Relaxed crystal structures

BiCdS2Br (C2/m), relaxed in r2SCAN+rVV10:
{"group": "C2/m", "cell": {"a": 12.933, "b": 4.012, "c": 9.554, "beta": 91.46}, "sites": [["Bi", "4i", 0.2807, 0, 0.197], ["Cd", "2a", 0, 0, 0], ["Cd", "2c", 0, 0, 0.5], ["S", "4i", 0.081, 0, 0.7547], ["S", "4i", 0.3562, 0, 0.9461], ["Br", "4i", 0.3603, 0, 0.5711]]}

BaLaBi2S6 (P21/c), relaxed in r2SCAN+rVV10:
{"group": "P2_1/c", "cell": {"a": 4.195, "b": 14.813, "c": 16.474, "beta": 92.64}, "sites": [["Ba", "4e", 0.2454, 0.2116, 0.3301], ["La", "4e", 0.2045, 0.1265, 0.5938], ["Bi", "4e", 0.2387, 0.6265, 0.47], ["Bi", "4e", 0.2597, 0.5207, 0.7003], ["S", "4e", 0.1811, 0.5383, 0.2029], ["S", "4e", 0.205, 0.084, 0.9104], ["S", "4e", 0.2504, 0.1689, 0.1311], ["S", "4e", 0.266, 0.7086, 0.0201], ["S", "4e", 0.2759, 0.6731, 0.7812], ["S", "4e", 0.3411, 0.0123, 0.4495]]}

Bi5CuS8 (C2), relaxed in r2SCAN+rVV10:
{"group": "C2", "cell": {"a": 13.069, "b": 4.03, "c": 14.174, "beta": 114.73}, "sites": [["Bi", "2a", 0, 0, 0], ["Bi", "4c", 0.1554, 0.5018, 0.8443], ["Bi", "4c", 0.2122, 0.5323, 0.3635], ["Cu", "2b", 0, 0.7124, 0.5], ["S", "4c", 0.0032, 0.9976, 0.8034], ["S", "4c", 0.1257, 0.9962, 0.4522], ["S", "4c", 0.1426, 0.5095, 0.6531], ["S", "4c", 0.1642, 0.4963, 0.0709]]}

Bi5CuS8 (C2/m), relaxed in r2SCAN+rVV10:
{"group": "C2/m", "cell": {"a": 13.031, "b": 4.006, "c": 14.258, "beta": 114.5}, "sites": [["Bi", "2a", 0, 0, 0], ["Bi", "4i", 0.1543, 0.5, 0.8451], ["Bi", "4i", 0.2107, 0.5, 0.3666], ["Cu", "2d", 0, 0.5, 0.5], ["S", "4i", 0.0013, 0, 0.8036], ["S", "4i", 0.1225, 0, 0.4533], ["S", "4i", 0.1466, 0.5, 0.6561], ["S", "4i", 0.1646, 0.5, 0.0681]]}
